Relaxed crystal structures

NaHf2N3 (Cmc21), relaxed in PBE:
{"group": "Cmc2_1", "cell": {"a": 10.931, "b": 6.398, "c": 5.542}, "sites": [["Na", "4a", 0, 0.1577, 0.23], ["Hf", "8b", 0.1684, 0.6623, 0.2464], ["N", "4a", 0, 0.7723, 0.182], ["N", "8b", 0.1956, 0.3606, 0.1158]]}

KLiN2 (P42/mmc), relaxed in PBE:
{"group": "P4_2/mmc", "cell": {"a": 3.604, "c": 10.357}, "sites": [["Li", "2c", 0, 0.5, 0], ["K", "2f", 0.5, 0.5, 0.25], ["N", "4g", 0, 0, 0.0615]]}

HfGeN2 (R3m), relaxed in PBE:
{"group": "R3m", "cell": {"a": 3.242, "c": 18.981}, "sites": [["Hf", "3a", 0, 0, 0], ["Ge", "3a", 0, 0, 0.4787], ["N", "3a", 0, 0, 0.7499], ["N", "3a", 0, 0, 0.2887]]}

LiTi2N3 (Cmcm), relaxed in PBE:
{"group": "Cmcm", "cell": {"a": 10.388, "b": 6.281, "c": 4.149}, "sites": [["Li", "4c", 0, 0.1484, 0.25], ["Ti", "8g", 0.162, 0.67, 0.25], ["N", "4c", 0, 0.8007, 0.25], ["N", "8g", 0.1822, 0.3523, 0.25]]}
